Relaxed point defects in Ge3SiTe4 (Pmn21)

Each is one defect in a periodic cell, named by the atoms that it adds and removes. Nearby atoms may have rearranged, and its site needn't be the most stable one. Unless it was free, the lattice is the bulk crystal's, which may come from another functional.

Te in place of one Si atom (Ge24Si7Te33, charge +1, atomic moments summing to 0.6 μB), relaxed in r2SCAN+rVV10:
64
Lattice="0 0 -11.9553 11.8283 0 -5.9777 0 -11.8611 -5.9777" pbc="T T T"
Ge 8.875 -10.527 -20.922
Te 11.689 -10.535 -20.658
Si 5.983 -10.527 -17.918
Ge 8.948 -7.556 -17.888
Te 2.876 -10.271 -17.689
Te 8.688 -10.319 -17.702
Te 5.84 -7.268 -17.712
Te 8.708 -4.371 -17.747
Te 11.747 -1.397 -17.699
Te 11.733 -7.338 -17.569
Ge 8.975 -4.54 -14.954
Ge 3.053 -10.493 -14.904
Ge 8.931 -10.512 -14.916
Ge 6.061 -7.56 -14.908
Ge 3.083 -4.464 -14.947
Ge 6.013 -1.569 -14.918
Te 0.173 -7.621 -14.821
Te 8.84 -7.3 -14.76
Te 11.737 -4.258 -14.76
Te 5.821 -10.311 -14.677
Te 11.721 -10.26 -14.702
Te 3.038 -7.267 -14.715
Te 5.851 -4.34 -14.697
Te 8.759 -1.406 -14.738
Si 5.976 -10.528 -11.954
Ge 8.983 -7.535 -11.95
Te 11.76 -7.314 -12.015
Si 5.992 -4.572 -11.968
Ge 0.113 -10.502 -11.851
Ge 3.059 -7.497 -11.892
Ge 0.116 -4.564 -11.922
Ge 3.047 -1.567 -11.935
Ge 8.934 -1.61 -11.936
Te 8.698 -4.375 -11.772
Te 2.886 -10.268 -11.708
Te 8.688 -10.298 -11.748
Te 5.832 -7.264 -11.74
Te 2.895 -4.336 -11.736
Te 11.743 -1.405 -11.663
Te 5.825 -1.34 -11.733
Ge 8.972 -4.568 -8.979
Si 0.163 -1.558 -9.038
Ge 3.045 -10.478 -8.94
Ge 5.975 -7.522 -8.941
Ge 3.061 -4.525 -8.945
Ge 6.041 -1.589 -8.928
Si 0.063 -7.554 -8.846
Te 8.748 -7.35 -8.767
Te 11.758 -4.235 -8.776
Te 2.819 -1.383 -8.766
Te 5.819 -10.288 -8.687
Te 2.788 -7.306 -8.737
Te 5.845 -4.363 -8.7
Te 8.801 -1.404 -8.75
Si 6.005 -4.587 -5.976
Ge 0.116 -4.546 -5.985
Ge 3.036 -1.565 -5.959
Ge 0.101 -10.474 -5.923
Ge 3.043 -7.507 -5.94
Ge 8.933 -1.613 -5.948
Te 2.895 -4.331 -5.78
Te 5.818 -1.34 -5.765
Si 0.111 -1.55 -3.003
Te 2.786 -1.378 -2.773

Te in place of one Si atom (Ge24Si7Te33, charge -1, atomic moments summing to 0.6 μB), loosely relaxed in r2SCAN+rVV10:
64
Lattice="0 0 -11.9553 11.8283 0 -5.9777 0 -11.8611 -5.9777" pbc="T T T"
Ge 8.945 -10.575 -20.91
Te 11.723 -10.613 -20.684
Si 5.989 -10.52 -17.937
Ge 9.002 -7.548 -17.867
Te 8.704 -4.385 -17.76
Te 2.881 -10.271 -17.687
Te 8.711 -10.317 -17.715
Te 5.841 -7.272 -17.721
Te 11.739 -1.381 -17.677
Te 11.765 -7.338 -17.56
Ge 8.982 -4.569 -14.957
Ge 3.054 -10.469 -14.904
Ge 8.98 -10.475 -14.926
Ge 6.037 -7.525 -14.914
Ge 3.054 -4.468 -14.926
Ge 6.017 -1.589 -14.924
Te 0.097 -7.467 -14.777
Te 8.834 -7.363 -14.778
Te 11.723 -4.434 -14.759
Te 8.785 -1.484 -14.751
Te 5.826 -10.306 -14.677
Te 11.734 -10.201 -14.707
Te 2.969 -7.265 -14.686
Te 5.837 -4.366 -14.692
Si 5.978 -10.534 -11.956
Te 11.747 -7.351 -12.028
Si 5.995 -4.598 -11.958
Ge 0.096 -10.545 -11.908
Ge 8.999 -7.556 -11.94
Ge 3.054 -7.502 -11.885
Ge 0.108 -4.574 -11.882
Ge 3.031 -1.556 -11.941
Ge 8.944 -1.642 -11.941
Te 8.704 -4.411 -11.786
Te 2.881 -10.27 -11.717
Te 8.693 -10.338 -11.736
Te 5.842 -7.278 -11.736
Te 2.891 -4.335 -11.724
Te 11.735 -1.456 -11.7
Te 5.82 -1.335 -11.746
Ge 8.992 -4.555 -8.977
Si 0.089 -1.465 -8.974
Ge 3.019 -10.454 -8.947
Ge 6 -7.527 -8.939
Ge 3.068 -4.521 -8.936
Ge 6.049 -1.574 -8.939
Si 0.033 -7.337 -8.81
Te 8.795 -7.347 -8.785
Te 11.757 -4.163 -8.775
Te 2.785 -1.374 -8.758
Te 8.812 -1.404 -8.767
Te 5.821 -10.287 -8.694
Te 2.799 -7.302 -8.717
Te 5.851 -4.364 -8.713
Ge 0.099 -10.44 -5.958
Ge 0.102 -4.59 -5.965
Si 6.003 -4.591 -5.984
Ge 3.033 -1.568 -5.964
Ge 8.962 -1.616 -5.962
Ge 3.045 -7.493 -5.924
Te 2.888 -4.339 -5.763
Te 5.811 -1.355 -5.774
Si 0.093 -1.498 -3.016
Te 2.784 -1.355 -2.776

Te in place of one Si atom (Ge24Si7Te33, charge -3, atomic moments summing to 0.6 μB), relaxed in r2SCAN+rVV10:
64
Lattice="0 0 -11.9553 11.8283 0 -5.9777 0 -11.8611 -5.9777" pbc="T T T"
Ge 8.943 -10.579 -20.918
Te 11.723 -10.701 -20.674
Si 5.997 -10.505 -17.93
Ge 9.008 -7.517 -17.861
Te 8.705 -4.381 -17.769
Te 8.714 -10.301 -17.723
Te 2.85 -10.235 -17.7
Te 5.808 -7.261 -17.722
Te 11.729 -1.348 -17.68
Te 11.763 -7.302 -17.607
Ge 8.979 -4.583 -14.982
Ge 2.988 -10.432 -14.913
Ge 8.996 -10.422 -14.919
Te 0.086 -7.539 -14.87
Ge 5.96 -7.499 -14.887
Ge 3.103 -4.512 -14.904
Ge 6.019 -1.572 -14.94
Te 8.897 -7.362 -14.768
Si 11.761 -7.261 -14.787
Te 11.747 -4.456 -14.759
Te 8.802 -1.491 -14.763
Te 5.789 -10.29 -14.685
Te 11.727 -10.177 -14.718
Te 3.114 -7.264 -14.683
Te 5.897 -4.345 -14.698
Si 5.963 -10.517 -11.978
Te 11.748 -7.322 -12.044
Si 6.04 -4.589 -11.961
Ge 0.09 -10.565 -11.911
Ge 8.974 -7.556 -11.942
Ge 3.089 -7.484 -11.903
Ge 0.096 -4.549 -11.892
Ge 8.955 -1.635 -11.944
Ge 3.022 -1.549 -11.938
Te 8.749 -4.402 -11.795
Te 5.825 -1.33 -11.755
Te 2.883 -10.26 -11.724
Te 8.68 -10.342 -11.747
Te 5.9 -7.256 -11.748
Te 2.891 -4.324 -11.745
Te 11.733 -1.468 -11.717
Ge 8.995 -4.534 -8.972
Si 0.052 -1.499 -8.96
Ge 3.003 -10.444 -8.941
Ge 6.037 -7.506 -8.931
Ge 3.014 -4.544 -8.939
Ge 6.039 -1.582 -8.936
Te 8.806 -7.34 -8.791
Te 11.779 -4.222 -8.795
Te 2.772 -1.35 -8.762
Te 8.807 -1.398 -8.776
Te 5.826 -10.282 -8.684
Te 2.76 -7.282 -8.731
Te 5.835 -4.368 -8.727
Ge 0.066 -10.382 -5.975
Ge 0.115 -4.582 -5.984
Si 5.982 -4.596 -6.001
Ge 3.037 -1.555 -5.977
Ge 8.965 -1.611 -5.975
Ge 2.976 -7.459 -5.947
Te 2.923 -4.313 -5.757
Te 5.822 -1.341 -5.799
Si 0.078 -1.562 -2.997
Te 2.791 -1.359 -2.778
